Relaxed surfaces of AcCuSi (P63/mmc)

Miller indices refer to the conventional cell with roughly a = 4.2 Å, c = 8.6 Å. A slab's termination, or an adsorbate's site, needn't be the most stable one. Unless it was free, the lattice is the bulk crystal's, which may come from another functional.

A (0001) slab (8 Ac, 8 Cu and 8 Si atoms), relaxed in PBEsol:
24
Lattice="4.2318 0 0 0 7.3296 0 0 0 33.1787" pbc="T T F"
Ac 0 7.254 8.278
Si 2.116 1.27 9.978
Cu 0 2.469 10.027
Cu 2.116 6.027 10.077
Si 0 4.862 10.2
Ac 0 0.014 12.249
Ac 2.116 3.627 12.207
Cu 2.116 1.217 14.413
Si 0 2.437 14.444
Cu 0 4.881 14.386
Si 2.116 6.108 14.392
Ac 2.116 3.681 16.582
Ac 0 7.314 16.597
Si 2.116 1.228 18.735
Cu 0 2.448 18.766
Si 0 4.887 18.787
Cu 2.116 6.113 18.793
Ac 2.116 3.651 20.93
Ac 0 0.037 20.971
Si 2.116 6.133 22.979
Cu 0 4.967 23.102
Cu 2.116 1.196 23.151
Si 0 2.395 23.201
Ac 2.116 3.741 24.901

A (10-12) slab (10 Ac, 10 Cu and 10 Si atoms), relaxed in PBEsol:
30
Lattice="4.2318 0 0 0 11.3678 0 0 0 27.939" pbc="T T F"
Si 0 6.555 8.146
Cu 2.116 0.7 8.188
Ac 2.116 8.891 8.293
Ac 0 3.332 8.444
Si 0 0.076 8.805
Cu 2.116 5.71 8.821
Cu 0 9.778 10.613
Si 2.116 4.078 10.663
Ac 2.116 0.873 11.218
Ac 0 6.585 11.224
Cu 0 3.329 11.611
Si 2.116 9.044 11.59
Si 0 1.822 13.495
Cu 2.116 7.509 13.482
Ac 2.116 4.279 13.969
Ac 0 9.963 13.969
Si 0 6.736 14.444
Cu 2.116 1.049 14.457
Cu 0 5.229 16.328
Si 2.116 10.882 16.349
Ac 0 1.973 16.715
Ac 2.116 7.685 16.721
Si 2.116 4.48 17.276
Cu 0 10.148 17.326
Cu 2.116 2.848 19.118
Si 0 8.482 19.134
Ac 0 5.226 19.495
Ac 2.116 11.035 19.646
Si 0 2.003 19.793
Cu 2.116 7.858 19.751

A (11-20) slab (10 Ac, 10 Cu and 10 Si atoms), relaxed in PBEsol:
30
Lattice="7.3296 0 0 0 8.6893 0 0 0 24.2635" pbc="T T F"
Ac 3.665 0 7.922
Si 1.332 2.172 7.945
Ac 3.665 4.345 7.922
Si 5.997 6.517 7.945
Cu 6.344 2.172 8.185
Cu 0.985 6.517 8.185
Ac 0 0 10.033
Si 4.812 2.172 9.995
Ac 0 4.345 10.033
Si 2.517 6.517 9.995
Cu 2.434 2.172 10.053
Cu 4.896 6.517 10.053
Ac 3.665 0 12.132
Si 1.232 2.172 12.132
Cu 6.109 2.172 12.132
Ac 3.665 4.345 12.132
Cu 1.221 6.517 12.132
Si 6.098 6.517 12.132
Ac 0 0 14.231
Cu 2.434 2.172 14.211
Ac 0 4.345 14.231
Cu 4.896 6.517 14.211
Si 4.812 2.172 14.268
Si 2.517 6.517 14.268
Cu 6.344 2.172 16.078
Cu 0.985 6.517 16.078
Ac 3.665 0 16.342
Si 1.332 2.172 16.318
Ac 3.665 4.345 16.342
Si 5.997 6.517 16.318

A (10-10) slab (8 Ac, 8 Cu and 8 Si atoms), relaxed in PBEsol:
24
Lattice="4.2318 0 0 0 8.6893 0 0 0 30.4592" pbc="T T F"
Ac 0 4.249 7.99
Si 2.116 5.897 9.293
Cu 2.116 2.848 9.616
Si 0 2.29 10.44
Cu 0 6.285 10.383
Ac 2.116 -0.001 11.257
Ac 2.116 4.441 12.004
Cu 0 2.068 12.82
Si 0 6.724 12.769
Si 2.116 1.999 14.012
Cu 2.116 6.664 14.033
Ac 0 4.33 15.241
Ac 0 8.674 15.218
Cu 2.116 2.319 16.426
Si 2.116 6.344 16.447
Cu 0 6.412 17.64
Si 0 2.38 17.69
Ac 2.116 0.097 18.455
Ac 2.116 4.344 19.202
Si 0 6.635 20.019
Cu 0 1.941 20.076
Cu 2.116 7.193 20.844
Si 2.116 1.552 21.166
Ac 0 8.593 22.469
